Relaxed structures from a DFT study of the reaction O-H* + Si(OEt)4 → O-Si(OEt)3* + EtOH (first ligand exchange) on α-cristobalite SiO2(101) with 4.9 single silanols per nm²

They can include metastable forms and reference structures, such as a clean host or a free molecule. Learned potentials proposed many of the starting structures, and made any amorphous part.

A slab (C6H30O67Si33), relaxed in r2SCAN+rVV10 with the first 40 atoms held:
136
Lattice="12.8567 0 0 -2.0524 12.6918 0 0 0 27.5" pbc="T T F"
H 7.08 2.814 6
H 3.353 5.987 6
H -0.375 9.16 6
H 8.755 12.333 6
H 1.73 0.184 6.474
H 10.859 3.357 6.474
H 7.132 6.53 6.474
H 3.405 9.703 6.474
O 5.86 1.102 7.332
O 2.133 4.275 7.332
O 11.262 7.448 7.332
O 7.535 10.621 7.332
Si 6.589 2.542 7.355
Si 2.862 5.715 7.355
Si -0.866 8.888 7.355
Si 8.264 12.061 7.355
Si 2.254 0.294 7.843
O 9.266 0.518 7.774
Si 11.383 3.467 7.843
O 5.539 3.691 7.774
Si 7.656 6.64 7.843
O 1.812 6.864 7.774
Si 3.929 9.813 7.843
O 10.942 10.037 7.774
O 0 2.816 7.898
O 9.129 5.989 7.898
O 5.402 9.162 7.898
O 1.675 12.335 7.898
Si 5.232 0.017 8.345
O 2.383 1.84 8.29
Si 1.505 3.19 8.345
O 11.512 5.013 8.29
Si 10.634 6.363 8.345
O 7.785 8.186 8.29
Si 6.907 9.536 8.345
O 4.058 11.358 8.29
O 7.806 2.577 8.414
O 4.078 5.75 8.414
O 0.351 8.923 8.414
O 9.48 12.096 8.414
Si 10.773 11.238 8.845
Si 9.11 1.721 8.851
O 10.408 2.68 8.862
Si 5.377 4.89 8.853
O 6.679 5.846 8.864
Si 1.65 8.065 8.854
O 2.952 9.021 8.864
O -0.774 12.185 8.867
O 5.253 0.628 9.844
O 1.526 3.844 9.815
O 10.68 7.01 9.82
O 6.919 10.17 9.829
O 5.188 4.295 10.344
O 10.499 10.66 10.327
O 8.959 1.153 10.353
O 1.466 7.501 10.36
O 0.162 2.121 11.245
O 9.222 5.331 11.202
Si 4.626 0.379 11.312
Si 0.895 3.566 11.266
Si 10.009 6.743 11.255
O 5.49 8.518 11.275
Si 6.279 9.934 11.29
O 1.767 11.661 11.275
O -0.156 4.74 11.626
O 8.985 7.939 11.597
O 3.617 1.588 11.677
O 5.286 11.145 11.659
Si 11.05 10.82 11.835
Si 9.453 1.374 11.881
Si 5.689 4.505 11.871
Si 1.943 7.679 11.897
O -0.342 10.148 11.916
O 10.923 0.759 12.138
O 7.168 3.898 12.095
O 3.418 7.077 12.134
O 5.806 6.075 12.22
O 9.574 2.943 12.253
Si 8.706 4.297 12.345
O 2.03 9.238 12.33
Si 1.153 10.593 12.319
O -1.636 12.37 12.253
O 5.779 0.357 12.444
Si 12.482 1.084 12.379
O 2.077 3.626 12.361
O 11.163 6.747 12.39
Si 4.969 7.447 12.378
O 7.463 9.929 12.393
O 8.388 0.628 12.825
Si 3.372 2.75 12.784
Si -0.377 5.881 12.755
O 0.899 6.873 12.838
Si 8.767 9.053 12.751
O 10.048 10.042 12.841
Si 5.105 12.271 12.821
O 4.665 3.726 12.851
O -0.113 1.743 13.846
O 8.901 5.011 13.803
O 1.136 11.271 13.782
O 5.157 8.054 13.872
H 0.814 1.773 14.13
O 2.947 2.133 14.217
H 9.793 4.949 14.172
O -0.725 5.19 14.189
H 8.678 7.379 14.229
H 6.057 8.258 14.154
O 8.458 8.317 14.171
O 5.08 11.657 14.304
H -0.323 4.334 14.374
H 3.49 1.436 14.647
H 4.381 11.062 14.628
H -0.455 8.898 14.781
H 6.43 1.713 15.101
H 3.034 8.371 15.063
H -1.163 11.274 15.117
Si 1.686 11.337 15.297
H 10.77 8.98 15.448
O 4.287 0.172 15.474
O 2.972 10.373 15.54
C -1.037 9.19 15.66
H 5.154 2.68 15.864
C 5.882 1.885 16.029
C 2.91 8.989 15.953
C -0.859 10.659 15.969
O 0.503 10.954 16.321
H 1.928 8.798 16.391
C 5.212 0.615 16.492
H -0.722 8.577 16.506
H 4.982 8.968 16.509
H 3.897 12.518 16.656
H 6.592 2.221 16.786
H -1.466 10.953 16.827
C 4.013 8.729 16.947
H 4.017 7.675 17.23
H 4.651 0.774 17.417
H 3.875 9.331 17.846

A slab (C6H30O67Si33), relaxed in r2SCAN+rVV10 with the first 40 atoms held:
136
Lattice="12.8567 0 0 -2.0524 12.6918 0 0 0 27.5" pbc="T T F"
H 7.08 2.814 6
H 3.353 5.987 6
H -0.375 9.16 6
H 8.755 12.333 6
H 1.73 0.184 6.474
H 10.859 3.357 6.474
H 7.132 6.53 6.474
H 3.405 9.703 6.474
O 5.86 1.102 7.332
O 2.133 4.275 7.332
O 11.262 7.448 7.332
O 7.535 10.621 7.332
Si 6.589 2.542 7.355
Si 2.862 5.715 7.355
Si -0.866 8.888 7.355
Si 8.264 12.061 7.355
Si 2.254 0.294 7.843
O 9.266 0.518 7.774
Si 11.383 3.467 7.843
O 5.539 3.691 7.774
Si 7.656 6.64 7.843
O 1.812 6.864 7.774
Si 3.929 9.813 7.843
O 10.942 10.037 7.774
O 0 2.816 7.898
O 9.129 5.989 7.898
O 5.402 9.162 7.898
O 1.675 12.335 7.898
Si 5.232 0.017 8.345
O 2.383 1.84 8.29
Si 1.505 3.19 8.345
O 11.512 5.013 8.29
Si 10.634 6.363 8.345
O 7.785 8.186 8.29
Si 6.907 9.536 8.345
O 4.058 11.358 8.29
O 7.806 2.577 8.414
O 4.078 5.75 8.414
O 0.351 8.923 8.414
O 9.48 12.096 8.414
Si 9.109 1.721 8.847
Si 5.379 4.893 8.847
Si 10.774 11.237 8.848
O 10.408 2.678 8.864
O 6.679 5.85 8.863
Si 1.65 8.065 8.857
O 2.953 9.02 8.864
O -0.774 12.187 8.867
O 5.232 0.645 9.829
O 1.553 3.819 9.832
O 10.674 7.014 9.819
O 6.901 10.176 9.832
O 8.945 1.142 10.347
O 5.212 4.294 10.337
O 10.512 10.657 10.33
O 1.47 7.489 10.357
O 0.158 2.117 11.247
O 9.233 5.339 11.219
Si 4.616 0.408 11.3
Si 0.914 3.548 11.284
Si 10.021 6.752 11.262
O 5.504 8.534 11.319
Si 6.293 9.944 11.307
O 1.826 11.665 11.344
O -0.127 4.736 11.625
O 8.997 7.943 11.622
O 3.598 1.609 11.658
O 5.295 11.151 11.705
Si 11.095 10.813 11.831
Si 9.477 1.367 11.859
Si 5.718 4.521 11.857
Si 1.965 7.672 11.891
O -0.294 10.161 11.886
O 10.936 0.73 12.096
O 7.189 3.896 12.107
O 3.439 7.048 12.102
O 9.601 2.935 12.225
O 5.843 6.087 12.208
O -1.607 12.368 12.242
Si 8.732 4.289 12.348
O 2.076 9.226 12.307
O 5.831 0.497 12.365
Si 12.49 1.062 12.365
O 2.06 3.571 12.427
O 11.185 6.746 12.384
Si 4.975 7.439 12.396
O 7.497 9.968 12.388
Si 1.189 10.579 12.377
Si -0.355 5.88 12.75
O 8.43 0.626 12.838
Si 3.407 2.75 12.797
O 4.68 3.752 12.826
O 0.924 6.863 12.836
Si 8.792 9.079 12.759
O 10.091 10.038 12.84
Si 5.092 12.342 12.773
O -0.155 1.714 13.845
O 8.94 4.951 13.827
O 5.135 8.007 13.906
O 1.087 11.191 13.857
H 0.729 1.613 14.221
H 6.624 2.415 14.204
H 9.853 4.934 14.152
O -0.725 5.18 14.176
H 6.035 8.18 14.208
O 8.439 8.377 14.187
O 3.154 2.114 14.265
H 8.768 7.482 14.324
O 4.844 11.758 14.26
H -0.304 4.336 14.37
H 1.805 11.146 14.519
H 3.902 1.675 14.707
C 6.556 2.244 15.28
O 5.644 1.134 15.493
H 5.039 3.726 15.638
Si 4.153 12.297 15.624
H 7.548 1.968 15.651
H 6.699 4.314 15.774
O 2.856 11.341 15.869
C 6.039 3.471 15.988
H 6.935 11.466 15.963
H 5.267 9.595 16.118
H 0.342 12.175 16.257
O 5.222 12.237 16.834
C 6.332 11.322 16.864
H 6.745 9.222 17.011
C 5.877 9.884 16.977
H 3.453 0.633 17.093
H 6.009 3.314 17.067
C 2.109 11.286 17.101
C 0.998 12.312 17.117
H 1.709 10.272 17.162
H 6.934 11.613 17.726
H 5.291 9.732 17.885
H 2.8 11.429 17.936
H 0.406 12.198 18.027
